Relaxed structures: La0.5Y0.5ScO3/K0.5Ag0.5Ta0.5Nb0.5O3 on K0.5Ag0.5TaO3(001)

Each layer is strained to the substrate's lattice, and an alloy is one ordered cell. In a superlattice, the layers' middles were held while the interfaces relaxed.

Bulk La0.5Y0.5ScO3, strained in its (001) plane, started from a⁻a⁻c⁻ tilts (La0.5Y0.5ScO3), relaxed in r2SCAN:
{"group": "Pmma", "cell": {"a": 8.16, "b": 5.598, "c": 5.598}, "sites": [["La", "2e", 0.25, 0, 0.4838], ["O", "2e", 0.25, 0, 0.8943], ["O", "2f", 0.25, 0.5, 0.6338], ["O", "8l", 0.0701, 0.2553, 0.246], ["Sc", "2a", 0, 0, 0], ["Sc", "2d", 0, 0.5, 0.5], ["Y", "2f", 0.25, 0.5, 0.0331]]}

Bulk K0.5Ag0.5Ta0.5Nb0.5O3, strained in its (001) plane, started from a⁻a⁻c⁻ tilts (K0.5Ag0.5Ta0.5Nb0.5O3), relaxed in r2SCAN:
{"group": "P-1", "cell": {"a": 5.598, "b": 5.598, "c": 7.967, "alpha": 90.0, "beta": 90.0, "gamma": 90.0}, "sites": [["Ag", "2i", 0.5, 0, 0.25], ["K", "2i", 0, 0.5, 0.25], ["Nb", "1b", 0, 0, 0.5], ["Nb", "1e", 0.5, 0.5, 0], ["O", "2i", 0, 0.0002, 0.7503], ["O", "2i", 0.2496, 0.2502, 0.0001], ["O", "2i", 0.2497, 0.7496, 0.5001], ["O", "2i", 0.2499, 0.75, 0.9999], ["O", "2i", 0.25, 0.2501, 0.4999], ["O", "2i", 0.5, 0.4998, 0.7497], ["Ta", "1a", 0, 0, 0], ["Ta", "1h", 0.5, 0.5, 0.5]]}

A superlattice of the two layers (6 Ag, 5 K, 7 La, 5 Nb, 72 O, 13 Sc, 6 Ta and 6 Y atoms), relaxed in r2SCAN:
120
Lattice="5.598 0 0 0 5.598 0 0.0002 0.0001 48.1943" pbc="T T T"
Ta 5.574 0.004 0.038
O 3.974 1.029 0.002
Sc 2.86 2.812 0.018
O 4.609 3.876 0.174
O 0.192 0.124 1.947
Ag 0.087 2.776 1.987
K 2.842 5.542 2.035
O 2.552 2.759 2.052
O 4.139 1.335 3.937
Ta 2.883 2.786 3.95
O 4.246 4.162 3.88
Nb 0.096 0.005 4.029
O 1.438 4.265 4.041
O 1.328 1.459 4.126
K 2.825 0.001 5.989
Ag 0.026 2.811 5.989
O 2.837 2.819 5.983
O 5.554 5.568 5.983
Ta 0 0 7.967
O 1.4 1.398 7.964
O 4.198 1.398 7.966
Nb 2.799 2.799 7.967
O 1.4 4.2 7.968
O 4.198 4.2 7.971
O 0.001 0.004 9.957
K 2.799 0 9.959
Ag 0 2.799 9.959
O 2.797 2.796 9.961
O 1.401 4.199 11.95
O 4.197 4.199 11.948
Nb 0 0 11.951
O 1.401 1.399 11.954
O 4.197 1.399 11.952
Ta 2.799 2.799 11.951
K 2.799 0 13.943
Ag 0 2.799 13.943
O 2.801 2.802 13.941
O 5.597 5.594 13.945
O 1.346 1.452 15.832
Nb 2.802 2.736 15.926
O 1.432 4.254 15.913
Ta 0.024 5.542 15.931
O 4.162 1.391 15.959
O 4.209 4.193 16.004
O 0.116 0.117 17.916
O 2.592 2.731 17.922
Ag 0.059 2.77 17.877
K 2.807 5.582 17.874
O 4.423 3.98 19.569
Nb 5.585 0.06 19.918
O 4.031 1.174 19.868
Ta 2.868 2.893 19.899
O 1.66 4.381 20.078
O 1.34 1.454 20.17
O 3.179 2.831 21.812
O 5.26 5.341 21.804
La 2.76 0.223 22.028
Ag 5.565 2.885 22.142
O 1.229 1.58 23.454
O 1.851 4.587 23.717
Sc 2.774 2.798 23.968
Sc 0.053 5.523 23.966
O 3.967 1.111 24.237
O 4.497 3.893 24.555
La 2.871 5.358 25.937
O 0.523 0.293 25.968
Y 5.509 2.508 25.995
O 2.115 2.908 25.973
O 3.955 1.152 27.528
O 4.515 3.887 27.486
Sc 2.81 2.803 27.987
Sc 0.006 5.596 27.986
O 1.677 4.468 28.421
O 1.107 1.709 28.512
La 2.746 0.255 30.001
O 3.502 2.647 30.008
Y 0.099 3.082 29.994
O 5.057 5.296 30.006
O 1.097 1.709 31.489
O 1.669 4.466 31.577
Sc 0 0 32.019
Sc 2.799 2.799 32.019
O 3.93 1.132 32.462
O 4.501 3.89 32.55
O 0.543 0.306 34.041
Y 5.499 2.517 34.041
O 2.099 2.948 34.041
La 2.854 5.344 34.041
O 4.501 3.89 35.532
O 3.93 1.132 35.621
Sc 0 0 36.063
Sc 2.799 2.799 36.063
O 1.669 4.466 36.505
O 1.097 1.709 36.594
La 2.744 0.255 38.085
O 3.499 2.651 38.085
Y 0.1 3.081 38.085
O 5.055 5.293 38.085
O 1.097 1.709 39.571
O 1.667 4.469 39.668
Sc 5.595 0.006 40.099
Sc 2.798 2.799 40.1
O 3.932 1.139 40.553
O 4.497 3.896 40.638
O 0.534 0.317 42.122
Y 5.494 2.526 42.122
O 2.094 2.937 42.113
La 2.849 5.338 42.125
O 4.501 3.882 43.628
O 3.903 1.108 43.743
Sc 2.77 2.795 44.136
Sc 0.011 5.595 44.121
O 1.69 4.496 44.508
O 1.068 1.72 44.691
La 2.764 0.226 46.123
O 3.424 2.712 46.134
Y 0.039 3.054 46.214
O 5.148 5.307 46.173
O 1.15 1.528 47.664
O 1.566 4.39 47.726
